Y2Ir3Ga (R-3m)

The starting structure is a guess, made by putting other elements into another crystal's structure, and relaxing or resizing it with learned potentials.

How was it computed?
The geometry is from r2SCAN (our DFT code, 500 eV cutoff) under symmetry constraints. Values from PBEsol (our DFT code) follow a separate relaxation.

Computing times, on virtual CPUs of a shared Intel Xeon server
Method | k-points | One run
r2SCAN (our DFT code) | 9×9×9 | 2.2 min on 1 CPU
PBEsol (our DFT code) | 9×9×9 | 80 s on 1 CPU
SCAN+rVV10 (VASP) | 9×9×9 | not given
r2SCAN+rVV10 (VASP) | 9×9×9 | not given
HSE06 (our DFT code) | 7×7×7 | 2.4 min on 4 CPUs
HISS (our DFT code) | 7×7×7 | 2.4 min on 4 CPUs
One run is the wall time to compute the 6-atom cell from scratch, at fixed geometry with those k-points, plus any analysis of its bands, orbitals and charges, which differs between methods.

The plasma energy is the unscreened one, from the bands' slopes on the Fermi surface, which was sampled on a fine grid of its own, and not on the k-mesh. It is not the plasmon's energy, which is shifted by transitions between bands. Among metals that have been measured, Drude fits to optical data mostly come within 10% of such values for simple and noble metals. They are up to about 40% lower for transition metals and their compounds, and lower still for strongly correlated ones. The mean over directions is a root mean square, and can be far from the value in any one direction: here the values in the basal plane and along c differ by a factor of up to 1.5. Spin-orbit coupling can matter with Ir: in tests on metals with 5d elements, it lowered the plasma energy by 5% typically and 17% at most. The resistivity is only the part that phonons cause in a perfect, ordered crystal, by the Boltzmann equation with harmonic phonons and no thermal expansion. In tests, half of 74 compounds measured 1.1 to 2 times r2SCAN's value, or 1.2 to 2.1 times PBEsol's, in part from their defects. A quarter measured more, carbides often several times as much, and a few about a third less than was computed. Spin-orbit coupling is left out, and can matter with Ir: in tests with Ta, W, Re, Ir and Pt, leaving it out put the resistivity 4 to 36% low. The mean over directions is the inverse of the mean conductivity, and is near a polycrystal's value.

Where are the atoms?
The crystal is trigonal (R-3m). Its primitive cell in POSCAR format:
Y2Ir3Ga
1.0
2.774 1.6016 4.0165
-2.774 1.6016 4.0165
0 -3.2031 4.0165
Ga Y Ir
1 2 3
Direct
0 0 0
0.3732 0.3732 0.3732
0.6268 0.6268 0.6268
0 0 0.5
0.5 0 0
0 0.5 0

What does the calculation predict?
Method | Formation energy (eV/atom) | Volume per atom (Å³) | Resistivity from phonons at 300 K (mean over directions), in μΩ cm | Drude plasma energy (mean over directions), in eV
r2SCAN | −0.906 | 17.84 | 36.1 | 3.88
PBEsol | −0.820 | 17.50 | 34.7 | 3.89

It has no band gap in r2SCAN. It has none in HSE06 or HISS either.

What is known of its stability?
At 0 K, r2SCAN finds no imaginary vibration in a supercell of 48 atoms.